Relaxed structures from a DFT study of the aqueous cleavage of the Ge-Cl bond of Ge(OH)3-Cl by OH⁻; 3 further explicit waters

They can include metastable forms and fragments. Learned potentials proposed many of the starting structures.

The reactants' complex (1 Cl, 1 Ge, 10 H and 7 O atoms, charge -1, singlet), relaxed in B3LYP-D4 in a continuum of water:
19
pbc="F F F"
O -0.006 0.438 -0.507
Ge -0.1 -0.825 0.653
O -1.727 -1.402 1.087
O 0.727 -2.349 0.248
Cl 0.821 -0.132 2.561
O -1.891 2.25 -0.329
O -3.386 0.751 1.378
O 3.179 -1.776 -0.813
O 2.342 0.672 -1.656
H -1.156 1.564 -0.433
H -2.352 -0.644 1.235
H 1.638 -2.18 -0.11
H 3.857 -1.639 -0.134
H -3.321 1.153 2.257
H -2.896 1.37 0.773
H 2.96 -0.866 -1.148
H -2.305 2.318 -1.202
H 2.195 0.689 -2.614
H 1.421 0.608 -1.245

The products' complex (1 Cl, 1 Ge, 10 H and 7 O atoms, charge -1, singlet), relaxed in B3LYP-D4 in a continuum of water:
19
pbc="F F F"
O -1.513 1.042 1.386
Ge -0.117 1.921 0.738
O 1.395 1.538 1.586
O -0.335 3.646 1.094
Cl 2.088 -1.489 1.257
O 0.032 1.736 -1.023
O -1.348 -1.932 -1.599
O -1.098 -1.61 1.147
O 1.121 -0.713 -1.599
H -1.394 0.053 1.301
H 1.637 0.581 1.508
H -1.141 4.014 0.697
H 0.435 0.866 -1.273
H -1.297 -2.853 -1.895
H -0.443 -1.565 -1.741
H -1.254 -1.797 0.191
H -0.12 -1.656 1.243
H 1.535 -1.001 -0.747
H 1.817 -0.782 -2.27

An intermediate (1 Cl, 1 Ge, 10 H and 7 O atoms, charge -1, singlet), relaxed in B3LYP-D4 in a continuum of water:
19
pbc="F F F"
O -0.12 -2.068 -0.7
Ge -1.184 -0.639 -0.392
O -2.555 -0.911 0.757
O -0.72 0.969 -0.816
Cl -2.546 -1.156 -2.281
O -0.415 2.181 1.51
O 1.846 1.223 -1.271
O -0.052 -0.549 1.415
O 2.53 -0.474 0.723
H -0.396 -2.501 -1.524
H -3.376 -1.03 0.254
H -0.585 1.843 0.575
H -1.272 2.506 1.825
H 0.846 1.12 -1.145
H 2.025 0.909 -2.17
H 0.925 -0.598 1.198
H -0.177 0.372 1.751
H 2.843 -1.315 0.355
H 2.381 0.117 -0.064

An intermediate (1 Cl, 1 Ge, 10 H and 7 O atoms, charge -1, singlet), relaxed in B3LYP-D4 in a continuum of water:
19
pbc="F F F"
O 0.68 -0.758 -1.217
Ge 0.401 0.989 -1.202
O -1.192 1.641 -1.735
O 1.634 2.084 -0.476
Cl 1.325 1.256 -3.364
O -0.09 -2.098 0.85
O 1.048 -0.343 2.33
O -0.419 1.024 0.629
O -2.297 -0.801 0.832
H 0.369 -1.282 -0.388
H -1.181 1.797 -2.693
H 2.287 2.339 -1.148
H 0.055 -3.054 0.813
H 0.694 -1.156 1.819
H 1.994 -0.299 2.128
H 0.205 0.632 1.32
H -1.237 0.432 0.678
H -2.766 -0.946 -0.004
H -1.512 -1.457 0.828

An intermediate (1 Cl, 1 Ge, 10 H and 7 O atoms, charge -1, singlet), relaxed in B3LYP-D4 in a continuum of water:
19
pbc="F F F"
O 1.835 0.032 0.014
Ge 0.699 1.059 -0.907
O -0.44 0.263 -2.06
O 1.069 2.817 -1.018
Cl 2.384 0.85 -2.869
O 0.937 -0.985 2.441
O -1.6 -2.11 -1.059
O -0.656 1.278 0.325
O -1.642 -0.918 1.503
H 1.453 -0.265 0.877
H 0.043 0.066 -2.88
H 1.77 2.948 -1.678
H 1.275 -1.89 2.514
H -1.196 -1.315 -1.469
H -1.716 -1.837 -0.125
H -0.387 1.872 1.042
H -1.372 -0.058 1.077
H -2.432 -0.723 2.028
H -0.024 -1.083 2.246
